Relaxed crystal structures

RbAlO2 (Fd-3m), relaxed in HSE06+D3:
{"group": "Fd-3m", "origin": 2, "cell": {"a": 7.966}, "sites": [["Rb", "8a", 0.125, 0.125, 0.125], ["Al", "8b", 0.375, 0.375, 0.375], ["O", "16d", 0.5, 0.5, 0.5]]}

SrCaAl2Si2N6 (P1), relaxed in HSE06+D3:
{"group": "P1", "cell": {"a": 5.057, "b": 5.63, "c": 5.662, "alpha": 119.93, "beta": 90.1, "gamma": 90.14}, "sites": [["Sr", "1a", 0, 0, 0], ["Ca", "1a", 0.4982, 0.6288, 0.6179], ["Al", "1a", 0.0228, 0.3047, 0.6478], ["Al", "1a", 0.5248, 0.3457, 0.9886], ["Si", "1a", 0.0181, 0.6562, 0.2985], ["Si", "1a", 0.5209, 0.9926, 0.3415], ["N", "1a", 0.3568, 0.6813, 0.2374], ["N", "1a", 0.3812, 0.2304, 0.648], ["N", "1a", 0.499, 0.0786, 0.09], ["N", "1a", 0.8541, 0.9679, 0.4189], ["N", "1a", 0.8782, 0.4367, 0.9877], ["N", "1a", 0.9891, 0.5545, 0.5337]]}

GaAl2N3 (Cm), relaxed in HSE06+D3:
{"group": "Cm", "cell": {"a": 11.368, "b": 3.109, "c": 7.35, "beta": 104.7}, "sites": [["Ga", "2a", 0, 0, 0], ["Ga", "2a", 0.3324, 0, 0.664], ["Al", "2a", 0.0557, 0, 0.6082], ["Al", "2a", 0.3866, 0, 0.2772], ["Al", "2a", 0.6653, 0, 0.3322], ["Al", "2a", 0.7208, 0, 0.9448], ["N", "2a", 0.1283, 0, 0.8687], ["N", "2a", 0.1787, 0, 0.478], ["N", "2a", 0.4624, 0, 0.5364], ["N", "2a", 0.5145, 0, 0.157], ["N", "2a", 0.7915, 0, 0.2064], ["N", "2a", 0.8453, 0, 0.8198]]}

GaAl3N4 (Pm), relaxed in HSE06+D3:
{"group": "Pm", "cell": {"a": 4.988, "b": 3.102, "c": 5.369, "beta": 90.03}, "sites": [["Ga", "1a", 0, 0, 0], ["Al", "1a", 0.4985, 0, 0.3347], ["Al", "1b", 0.4989, 0.5, 0.8313], ["Al", "1b", 0.999, 0.5, 0.4991], ["N", "1a", 0.3895, 0, 0.9999], ["N", "1a", 0.8767, 0, 0.3404], ["N", "1b", 0.3774, 0.5, 0.499], ["N", "1b", 0.8749, 0.5, 0.8257]]}

AlN (P63mc), relaxed in HSE06+D3:
{"group": "P6_3mc", "cell": {"a": 3.084, "c": 4.923}, "sites": [["Al", "2b", "1/3", "2/3", 0], ["N", "2b", "1/3", "2/3", 0.3826]]}

CsAlO2 (Fd-3m), relaxed in HSE06+D3:
{"group": "Fd-3m", "origin": 2, "cell": {"a": 8.058}, "sites": [["Cs", "8a", 0.125, 0.125, 0.125], ["Al", "8b", 0.375, 0.375, 0.375], ["O", "16d", 0.5, 0.5, 0.5]]}

LiAlO2 (R-3m), relaxed in HSE06+D3:
{"group": "R-3m", "cell": {"a": 2.765, "c": 13.895}, "sites": [["Li", "3a", 0, 0, 0], ["Al", "3b", 0, 0, 0.5], ["O", "6c", 0, 0, 0.2396]]}
